Relaxed crystal structures

Ti2O3 (Ia-3), relaxed in r2SCAN:
{"group": "Ia-3", "cell": {"a": 9.497}, "sites": [["Ti", "8b", 0.25, 0.25, 0.25], ["Ti", "24d", 0.9629, 0, 0.25], ["O", "48e", 0.3926, 0.158, 0.3816]]}

MgTi3O6 (Ia-3), relaxed in r2SCAN:
{"group": "Ia-3", "cell": {"a": 9.433}, "sites": [["Mg", "8b", 0.25, 0.25, 0.25], ["Ti", "24d", 0.9668, 0, 0.25], ["O", "48e", 0.3987, 0.1507, 0.3799]]}

MgTi7O12 (C2/c), relaxed in r2SCAN:
{"group": "I2/a", "cell": {"a": 9.466, "b": 9.446, "c": 9.488, "beta": 90.95}, "sites": [["Mg", "4d", 0.25, 0.25, 0.25], ["Ti", "4c", 0.75, 0.25, 0.25], ["Ti", "8f", 0.9636, 0.0021, 0.2511], ["Ti", "8f", 0.0052, 0.2486, 0.9637], ["Ti", "4e", 0.25, 0.9646, 0], ["Ti", "4e", 0.25, 0.4644, 0], ["O", "8f", 0.3959, 0.1521, 0.3841], ["O", "8f", 0.3801, 0.3963, 0.1516], ["O", "8f", 0.1555, 0.382, 0.3917], ["O", "8f", 0.1075, 0.8403, 0.8788], ["O", "8f", 0.1167, 0.604, 0.6519], ["O", "8f", 0.3462, 0.6187, 0.8986]]}

CaTi3O6 (Ia-3), relaxed in r2SCAN:
{"group": "Ia-3", "cell": {"a": 9.712}, "sites": [["Ca", "8b", 0.25, 0.25, 0.25], ["Ti", "24d", 0.9777, 0, 0.25], ["O", "48e", 0.4121, 0.1402, 0.3777]]}

AlTi3O6 (Cc), relaxed in r2SCAN:
{"group": "Cc", "cell": {"a": 13.143, "b": 9.325, "c": 9.283, "beta": 134.68}, "sites": [["Al", "4a", 0, 0.0002, 0], ["Al", "4a", 0.0021, 0.497, 0.5137], ["Ti", "4a", 0.0074, 0.214, 0.2564], ["Ti", "4a", 0.0364, 0.2805, 0.8061], ["Ti", "4a", 0.2172, 0.2485, 0.729], ["Ti", "4a", 0.2446, 0.0291, 0.9669], ["Ti", "4a", 0.2512, 0.4924, 0.5438], ["Ti", "4a", 0.2877, 0.239, 0.2809], ["O", "4a", 0.0759, 0.1276, 0.7112], ["O", "4a", 0.0898, 0.3728, 0.4622], ["O", "4a", 0.1354, 0.4174, 0.774], ["O", "4a", 0.136, 0.371, 0.0733], ["O", "4a", 0.1366, 0.1243, 0.2234], ["O", "4a", 0.1401, 0.0876, 0.5124], ["O", "4a", 0.3685, 0.4111, 0.4996], ["O", "4a", 0.3752, 0.1371, 0.9676], ["O", "4a", 0.3776, 0.3625, 0.7919], ["O", "4a", 0.3807, 0.0844, 0.2574], ["O", "4a", 0.4143, 0.1323, 0.5556], ["O", "4a", 0.4144, 0.3678, 0.2823]]}

MgTi3O6 (R-3), relaxed in r2SCAN:
{"group": "R-3", "cell": {"a": 5.06, "c": 28.054}, "sites": [["Ti", "6c", 0, 0, 0.0722], ["Ti", "6c", 0, 0, 0.174], ["Mg", "6c", 0, 0, 0.3227], ["Ti", "6c", 0, 0, 0.4242], ["O", "18f", 0.6909, -0.0034, 0.1248], ["O", "18f", 0.3145, 0.016, 0.3766]]}
